Relaxed structures: amorphous Ge59Zr34Ba7 oxide

A learned potential made each cell by melting and quenching, and DFT then relaxed it at 0 K.

A cell of the glass, with its volume free (Ba2Ge20O66Zr12), relaxed in r2SCAN+rVV10:
100
Lattice="11.1058 0 0 0 11.1058 0 0 0 11.1058" pbc="T T T"
O 4.217 5.193 0.017
Ge 5.637 0.943 0.177
Ge 1.643 2.14 0.358
O 0.018 2.835 0.535
O 5.465 10.303 0.505
O 10.076 10.98 0.526
Ge 9.811 7.579 0.638
O 9.527 5.818 0.867
O 5.668 7.717 0.946
O 8.567 3.34 0.952
O 3.184 7.182 1.22
O 8.531 8.561 1.3
O 0.152 8.138 1.4
O 6.481 4.716 1.556
Ge 1.463 6.924 1.615
O 5.94 1.867 1.662
Zr 4.834 5.956 1.846
O 2.349 1.63 1.851
O 1.008 5.253 1.911
Zr 10.498 4.091 2.023
Ge 7.396 3.212 2.337
Zr 5.138 9.093 2.312
Zr 9.929 0.667 2.355
O 8.05 1.486 2.949
O 4.044 4.623 3.032
O 4.304 10.77 3.002
O 10.626 2.406 3.145
Ge 8.297 8.639 3.065
O 0.586 10.988 3.097
O 8.658 4.363 3.212
O 7.504 6.941 3.211
O 6.803 9.731 3.214
O 1.591 7.751 3.291
O 9.391 10.079 3.439
O 4.456 7.619 3.517
Zr 2.486 0.643 3.596
Zr 6.057 0.844 3.558
O 6.386 3.13 3.869
O 4.212 1.851 4.027
Ge 8.864 6.004 3.964
O 9.666 7.706 3.97
O 10.679 5.29 4.104
Ge 4.672 3.526 4.189
Zr 0.169 9.23 4.181
O 2.257 9.87 4.631
O 2.434 5.831 4.906
Zr 2.964 7.968 4.866
O 1.817 1.907 5.162
Ge 0.698 6.016 5.246
O 6.379 0.9 5.466
Ba 10.151 2.859 5.605
O 8.706 5.462 5.655
O 6.704 7.424 5.706
O 0.812 7.71 5.698
O 4.455 4.071 5.806
O 10.862 10.147 5.967
O 4.621 9.368 6.189
O 3.971 6.94 6.564
O 0.83 4.933 6.678
Ge 7.715 6.398 6.719
Ge 2.384 1.74 6.812
Zr 3.039 5.057 6.77
Ge 5.424 7.913 6.787
O 3.836 0.762 6.908
Ge 6.621 1.558 7.021
O 7.97 2.749 7.149
Ge 0.684 10.331 7.417
O 6.61 5.309 7.505
O 2.26 9.524 7.514
O 0.961 1.002 7.563
O 8.899 7.336 7.621
Ge 3.86 10.256 7.584
O 7.238 0.1 7.761
O 2.777 3.164 7.758
O 5.654 2.666 8.021
O 6.297 8.033 8.264
Ge 7.146 3.856 8.371
O 3.177 5.393 8.813
O 11.038 9.89 8.948
O 4.805 10.218 9.01
O 9.586 0.972 9.176
Ge 8.441 7.899 9.206
Ge 8.039 0.152 9.301
O 8.635 4.416 9.251
Ba 0.211 4.732 9.385
Zr 4.144 3.519 9.613
O 7.883 9.531 9.74
O 3.949 7.826 9.77
O 6.199 4.085 9.928
O 9.985 7.65 10.005
Ge 10.868 0.124 10.102
Zr 5.654 8.671 10.149
O 7.372 6.948 10.253
O 1.361 0.758 10.377
O 7.161 1.123 10.434
Ge 3.122 6.434 10.38
O 4.329 1.736 10.492
O 2.325 3.41 10.498
O 1.413 6.516 10.731
Zr 7.749 5.003 11.023

A cell of the glass, with its volume free (Ba3Ge20O65Zr11), relaxed in r2SCAN+rVV10:
99
Lattice="11.6166 0 0 0 11.6166 0 0 0 11.6166" pbc="T T T"
O 8.936 0.211 0.071
O 7.627 7.126 0.21
O 11.482 0.143 0.335
Zr 8.034 2.242 0.316
O 2.274 4.043 0.315
Ge 1.474 11.019 0.301
O 11.102 7.26 0.413
O 7.131 4.075 0.56
O 4.335 7.939 0.783
O 1.508 9.364 0.889
Zr 6.203 8.463 0.994
O 4.827 0.303 1.242
Ge 0.419 8.185 1.556
O 1.945 0.238 1.949
O 9.28 2.361 1.891
Ge 2.611 3.958 2.032
O 1.587 7.046 2.192
O 7.073 9.646 2.323
Ge 3.564 0.773 2.36
O 3.615 2.56 2.463
Zr 3.658 7.412 2.585
O 5.785 7.056 2.67
O 10.968 8.98 2.696
O 3.51 5.265 2.832
Ba 11.049 0.068 2.912
O 1.114 4.112 2.887
O 7.555 0.715 3.11
O 4.122 9.278 3.168
O 8.514 6.727 3.368
Ge 8.56 2.126 3.482
Ge 7.423 10.661 3.695
O 4.167 0.381 3.957
Zr 1.218 5.87 3.982
Ge 6.858 6.722 3.994
O 7.637 3.402 4.096
Zr 9.667 8.187 4.136
O 11.099 6.686 4.163
O 9.043 10.185 4.175
O 9.94 1.865 4.578
Ba 5.189 3.36 4.626
O 2.641 7.202 4.623
Ge 4.395 10.284 4.557
O 1.945 1.679 4.928
O 6.158 10.647 4.926
O 7.221 8.184 5.007
O 6.401 5.537 5.112
O 2.668 10.299 5.322
Ba 9.345 4.887 5.363
O 0.727 4.537 5.522
O 0.054 11.525 5.727
Ge 1.783 0.122 5.877
Ge 1.588 3.104 5.913
O 4.642 8.914 5.893
O 9.675 7.893 6.151
Ge 6.266 8.506 6.447
Zr 10.262 1.265 6.491
O 3.171 3.537 6.537
O 8.601 0.199 6.56
Zr 2.685 8.133 6.568
O 0.725 8.387 6.869
O 0.577 2.329 7.135
O 9.593 3.015 7.209
O 3.033 6.32 7.284
O 2.358 0.364 7.493
Ge 10.729 8.313 7.474
O 5.34 4.465 7.559
O 5.915 7.206 7.561
O 7.111 9.511 7.596
Ge 3.617 4.781 7.733
Ge 8.462 10.549 7.708
O 8.13 5.227 7.781
O 10.127 9.937 8.012
Ge 6.495 5.677 8.123
O 3.154 9.141 8.229
O 10.849 1.009 8.819
Ge 0.399 2.335 8.911
Zr 9.41 4.023 8.942
O 10.452 7.289 8.867
Zr 2.831 10.84 9.057
O 11.372 3.889 9.317
O 2.98 4.437 9.308
O 8.354 11.365 9.262
O 4.709 11.534 9.488
O 1.795 1.966 9.884
O 6.199 5.622 9.881
O 0.909 10.525 10.03
O 8.746 2.711 10.21
Zr 10.542 11.093 10.25
Ge 2.901 3.214 10.536
O 8.975 5.464 10.454
Zr 9.702 7.457 10.724
O 9.535 9.396 10.727
Ge 7.567 11.096 10.83
O 4.362 2.404 10.96
Ge 4.698 0.655 11.093
O 6.556 0.944 11.136
O 6.575 9.738 11.083
O 2.971 11.443 11.127
Ge 7.352 5.476 11.192

A cell of the glass, with its volume free (Ba2Ge20O66Zr12), relaxed in r2SCAN+rVV10:
100
Lattice="11.0992 0 0 0 11.0992 0 0 0 11.0992" pbc="T T T"
O 4.463 9.586 0.246
O 7.289 8.392 0.501
O 10.344 3.867 0.595
Zr 8.591 9.951 0.566
O 1.47 10.387 0.589
O 4.852 3.505 0.694
Ge 10.227 5.634 0.68
O 6.795 0.007 0.783
O 7.448 2.545 0.843
O 2.05 2.724 0.928
Ge 6.498 4.03 0.851
O 0.672 6.227 1.204
Ge 0.421 2.94 1.505
Ge 5.234 10.622 1.455
O 10.119 9.949 1.727
O 4.337 0.906 1.811
O 3.061 7.489 1.935
O 9.153 6.174 2.001
O 10.825 1.482 2.14
Zr 3.698 2.756 2.367
Zr 0.647 10.844 2.351
O 6.789 4.469 2.518
O 3.224 4.711 2.458
O 5.192 9.429 2.744
Zr 1.742 5.77 2.876
O 7.782 9.936 2.939
O 0.534 3.961 2.998
Ge 7.784 5.785 3.006
O 6.572 7.059 3.025
O 2.192 1.729 3.533
Ge 6.641 8.683 3.65
O 2.182 10.192 3.651
Zr 3.435 8.43 3.752
O 1.506 7.571 4.018
O 10.584 9.398 4.121
O 4.668 2.918 4.192
Ge 8.867 9.871 4.362
O 3.834 6.494 4.554
O 8.038 5.372 4.731
O 10.444 6.388 4.73
Zr 0.789 2.97 4.818
Ge 0.081 7.934 4.921
O 8.002 8.416 4.914
O 5.345 8.587 4.931
Ge 2.291 0.463 4.978
O 0.414 0.922 5.025
O 1.726 4.853 5.019
O 4.09 0.253 5.22
O 9.037 0.068 5.445
O 10.215 3.699 5.63
Ge 9.515 5.268 5.746
Ge 4.158 2.803 5.821
Ge 3.03 5.652 5.837
O 3.118 8.807 5.757
O 2.486 2.236 6.021
Ge 4.673 9.907 6.042
Ba 6.278 6.445 6.312
O 6.377 10.344 6.365
O 4.187 4.5 6.524
O 0.102 8.527 6.577
O 1.725 10.693 6.557
Zr 10.729 10.865 6.663
O 5.111 2.1 7.15
O 7.299 4.138 7.283
O 9.282 5.977 7.34
O 2.606 6.674 7.25
Zr 2.072 8.852 7.595
O 8.987 9.602 7.609
Ge 6.702 2.548 7.743
O 4.164 9.624 7.719
Ge 7.444 10.43 7.715
O 7.686 1.089 7.819
O 10.387 1.263 7.799
O 1.396 4.255 8.232
Ge 1.67 5.847 8.682
Zr 9.822 7.874 8.656
O 0.491 9.985 8.683
O 7.682 7.141 8.807
O 0.687 7.303 8.751
Zr 8.237 4.857 9.143
O 6.558 9.684 9.146
O 9.429 3.335 9.267
Ge 9.836 1.677 9.386
O 2.674 0.51 9.466
O 6.775 2.979 9.465
Zr 4.318 10.453 9.531
O 2.74 8.856 9.6
Ba 3.287 3.077 9.684
O 5.374 0.983 9.948
O 5.142 7.315 10.034
Ge 6.728 8.006 10.011
O 2.726 5.944 10.096
O 9.739 6.083 10.135
Ge 1.147 10.935 10.05
O 8.549 0.691 10.248
O 9.506 8.966 10.212
O 0.117 1.254 10.384
Ge 6.92 1.492 10.663
O 7.167 5.209 10.832
Zr 3.41 7.585 11.019

A cell of the glass, with its volume free (Ba3Ge20O65Zr11), relaxed in r2SCAN+rVV10:
99
Lattice="11.1335 0 0 0 11.1335 0 0 0 11.1335" pbc="T T T"
O 8.689 3.264 0.004
O 4.817 10.159 0.027
O 6.652 1.591 0.662
Ge 0.475 7.265 0.739
Zr 5.036 2.839 1.145
O 0.84 5.61 1.233
O 3.684 1.375 1.286
O 8.683 5.732 1.293
Ge 7.954 2.575 1.406
O 2.623 9.718 1.359
O 7.45 10.337 1.404
Ba 11.014 10.948 1.54
O 0.37 2.971 1.558
O 4.704 4.959 1.632
O 6.067 7.869 1.804
O 10.898 8.384 1.825
Zr 6.766 5.953 1.933
O 6.861 3.743 2.085
Ge 3.44 11.028 2.171
Ge 6.296 9.498 2.384
O 8.979 1.751 2.504
O 4.954 10.547 2.939
Zr 0.839 4.459 2.966
O 2.017 0.182 3.237
O 4.559 3.016 3.224
O 2.583 5.337 3.333
Ge 4.191 4.764 3.463
O 8.007 6.149 3.667
O 9.685 10.679 3.779
O 5.553 5.835 3.892
O 1.471 2.873 4.031
O 7.014 9.268 4.001
Ge 8.821 0.983 4.137
Ba 9.643 8.175 4.067
O 10.891 5.652 4.206
Ge 2.072 1.36 4.563
O 7.139 1.095 4.769
O 4.319 8.388 4.828
Zr 5.396 2.215 4.908
Ge 7.02 5.69 4.998
O 3.719 1.175 5.074
O 9.858 2.085 5.073
O 1.663 7.377 5.14
O 4.129 4.116 5.338
Ge 5.917 8.904 5.317
O 6.803 3.923 5.451
Ge 0.546 6.114 5.708
O 1.082 0.766 5.935
O 6.749 7.395 5.852
Ge 3.086 7.91 5.983
O 1.259 4.676 6.339
Ge 10.558 1.268 6.486
O 5.939 10.104 6.547
O 9.088 0.077 6.57
O 8.013 5.603 6.63
O 10.568 7.03 6.735
O 5.497 1.887 6.877
Ge 4.072 4.891 6.892
O 2.661 9.275 6.937
O 3.739 6.591 6.984
Zr 7.001 0.506 7.266
Ge 7.271 4.031 7.307
O 8.419 8.908 7.261
O 7.981 2.363 7.406
Ge 7.744 7.272 7.504
O 10.653 2.662 7.678
O 5.551 4.338 7.81
O 11.005 0.138 7.983
Zr 1.882 10.711 8.025
O 3.111 4.004 8.071
Ge 9.549 10.11 8.06
O 2.919 1.226 8.213
Zr 0.997 4.087 8.251
O 6.215 7.1 8.338
Ge 10.691 7.183 8.634
Zr 4.474 2.3 8.652
O 0.928 6.041 8.683
O 10.797 8.961 8.712
O 8.925 6.72 8.766
O 8.017 4.177 8.955
O 8.441 0.112 9.053
O 5.95 0.843 9.076
Zr 9.171 2.403 9.21
O 2.417 10.037 9.739
O 10.512 4.099 9.817
Ge 6.11 7.57 10.031
O 1.767 3.254 10.06
O 7.134 8.967 10.058
O 4.381 7.751 10.324
O 4.68 3.253 10.4
O 10.586 1.504 10.474
Zr 8.857 5.439 10.539
O 10.443 6.914 10.533
Ba 3.161 5.49 10.665
Zr 6.59 10.776 10.703
O 6.754 6.143 10.862
Ge 3.27 9.088 10.939
Ge 0.315 2.969 10.984
O 1.968 7.741 11.04

A cell of the glass, with its volume free (Ba2Ge20O66Zr12), relaxed in r2SCAN+rVV10:
100
Lattice="11.0228 0 0 0 11.0228 0 0 0 11.0228" pbc="T T T"
O 3.5 1.219 0.213
O 4.303 3.666 0.232
Zr 0.791 5.656 0.24
O 5.081 6.461 0.234
O 7.845 8.277 0.186
Ge 5.772 4.835 0.573
O 10.229 6.9 0.707
Zr 10.543 2.816 0.913
O 1.351 3.712 0.859
Ge 3.339 10.501 0.898
Ge 0.667 10.923 0.901
O 8.183 10.974 0.941
Ge 3.736 7.187 1.16
O 10.82 9.426 1.166
Zr 4.973 2.054 1.424
O 5.099 10.907 1.426
O 7.347 5.752 1.582
O 3.733 8.859 1.609
Ge 7.58 7.528 1.725
O 10.456 0.962 1.86
O 6.125 3.728 1.957
O 2.053 10.981 2.072
O 0.987 6.178 2.289
O 10.016 4.34 2.362
O 6.117 8.223 2.435
O 3.831 6.061 2.486
Zr 10.764 7.906 2.529
Ge 8.771 0.495 2.565
O 8.366 2.221 2.706
Ge 5.821 9.912 2.742
O 3.573 2.289 2.9
Zr 7.941 4.118 2.939
O 8.81 7.884 2.898
O 7.229 10.835 3.373
Ge 0.175 4.957 3.594
O 1.792 4.308 3.895
O 9.753 10.83 3.932
Ge 3.063 5.534 3.972
O 0.952 8.729 3.974
O 4.813 10.308 4.085
O 5.758 2.033 4.219
Ge 4.216 2.842 4.433
O 10.619 6.471 4.351
Ba 2.357 10.792 4.641
O 4.351 4.565 4.711
O 7.49 4.784 4.683
O 10.393 3.84 4.86
O 2.565 6.762 5.083
Zr 6.089 0.403 5.451
Ge 9.144 10.484 5.516
Zr 0.813 7.572 5.578
O 3.141 2.151 5.738
O 7.512 9.659 5.844
O 10.051 8.93 5.909
O 8.209 1.019 6.053
Ge 7.316 5.121 6.374
O 7.016 6.887 6.503
O 4.639 10.324 6.507
Ge 10.513 4.162 6.558
O 5.718 1.724 6.841
O 10.202 0.094 7.023
O 1.515 4.103 6.986
O 0.046 5.914 6.96
Ge 7.485 8.434 7.13
O 8.852 4.73 7.17
Ge 2.648 2.762 7.334
O 6.086 4.442 7.346
O 1.174 8.932 7.255
O 10.309 2.711 7.624
Ge 8.982 1.468 7.683
Ge 10.517 9.468 7.668
O 2.569 6.829 7.985
O 8.928 8.626 8.122
Ge 1.351 5.619 8.206
Ge 4.886 10.071 8.205
O 6.237 8.853 8.272
O 7.792 2.632 8.383
O 1.94 1.715 8.52
O 3.871 3.367 8.494
Zr 5.741 2.454 8.624
Ba 5 6.406 8.565
O 3.738 9.012 8.987
O 8.616 0.357 9.109
O 5.169 0.494 9.077
O 8.49 6.294 9.348
Zr 1.853 8.453 9.323
Zr 8.588 4.339 9.403
O 0.411 6.795 9.414
O 10.905 9.362 9.408
O 1.788 4.621 9.597
O 6.62 4.433 10.098
Zr 9.444 7.828 10.123
Zr 2.423 2.705 10.309
O 10.281 4.438 10.505
Ge 7.939 1.05 10.616
O 6.361 1.797 10.773
O 8.868 2.548 10.828
O 2.027 10.029 10.764
O 0.748 1.416 10.894
O 2.407 7.089 11.013

A cell of the glass, with its volume free (Ba2Ge20O64Zr11), relaxed in r2SCAN+rVV10:
97
Lattice="10.9319 0 0 0 10.9319 0 0 0 10.9319" pbc="T T T"
O 2.767 10.561 0.104
O 9.118 7.127 0.399
O 4.33 8.156 0.41
O 0.669 8.284 0.35
Ge 5.613 2.694 0.451
O 1.838 2.254 0.834
O 8.707 4.399 0.819
Ge 7.943 5.972 0.955
Ge 3.765 9.684 1.134
O 6.618 1.513 1.323
O 4.957 4.059 1.27
O 0.781 4.902 1.394
Ge 6.827 10.69 1.376
Zr 4.73 6.098 1.595
Zr 9.974 8.597 1.578
O 10.596 10.539 1.57
Ge 1.256 3.411 2.002
O 5.151 10.417 2.106
O 2.952 6.687 2.161
O 7.947 9.598 2.205
O 6.865 6.166 2.353
O 10.752 2.504 2.674
O 3.04 9.444 2.724
Ge 10.312 0.666 2.878
O 8.664 1.324 2.933
O 9.044 7.335 3.002
O 5.385 7.969 3.038
O 0.357 8.113 3.113
O 2.364 3.268 3.338
O 8.14 4.111 3.339
O 4.715 5.35 3.529
Ge 9.202 2.846 3.699
Zr 2.243 7.64 3.729
Zr 7.32 7.995 3.831
Ge 4.642 9.383 3.777
Zr 6.542 4.824 4.252
O 10.88 0.261 4.463
Ge 10.202 7.39 4.475
O 5.212 3.024 4.653
Zr 3.422 4.192 4.652
O 6.178 9.846 4.69
O 10.362 5.668 4.838
O 2.379 5.946 4.821
O 3.528 8.802 5.013
O 7.026 6.518 5.073
O 8.326 0.609 5.345
O 9.807 2.768 5.325
O 8.95 8.403 5.295
O 0.755 7.828 5.559
Ge 10.024 1.004 6.04
Ge 6.911 10.902 6.009
O 7.311 3.76 6.061
Zr 0.938 5.855 6.324
Ge 5.726 3.04 6.375
O 2.294 3.921 6.441
O 4.776 4.761 6.38
O 5.681 1.146 6.521
O 0.9 1.513 6.581
Ba 1.968 10.044 6.699
O 10.312 10.281 6.834
Zr 8.833 4.732 7.218
O 9.731 6.533 7.251
O 7.3 9.745 7.296
O 0.018 4.308 7.39
Zr 9.382 8.637 7.416
O 9.291 1.646 7.645
Ge 1.122 2.925 7.581
O 2.282 6.211 7.836
O 5.075 2.994 8.049
O 7.142 5.633 7.992
Zr 3.627 4.788 8.089
O 3.418 0.624 8.37
O 5.187 7.652 8.624
O 0.074 8.285 8.597
Ge 4.973 1.32 8.668
O 2.463 3.308 8.851
O 6.553 0.7 9.002
O 7.86 8.201 9.023
Ge 9.979 0.979 9.136
O 9.129 4.23 9.123
Ge 6.718 6.865 9.089
O 2.614 8.676 9.145
O 0.43 2.217 9.182
Ge 7.347 10.039 9.18
O 9.103 10.302 9.305
O 0.699 10.856 9.55
Ge 3.812 7.556 9.715
Ge 1 9.127 9.809
Zr 2.225 1.422 10.078
Ba 0.301 5.71 10.072
O 3.732 5.838 10.089
O 6.701 3.312 10.156
O 4.417 1.836 10.389
Ge 8.425 3.294 10.397
O 9.139 1.714 10.566
O 6.521 6.287 10.779
O 6.602 9.798 10.799
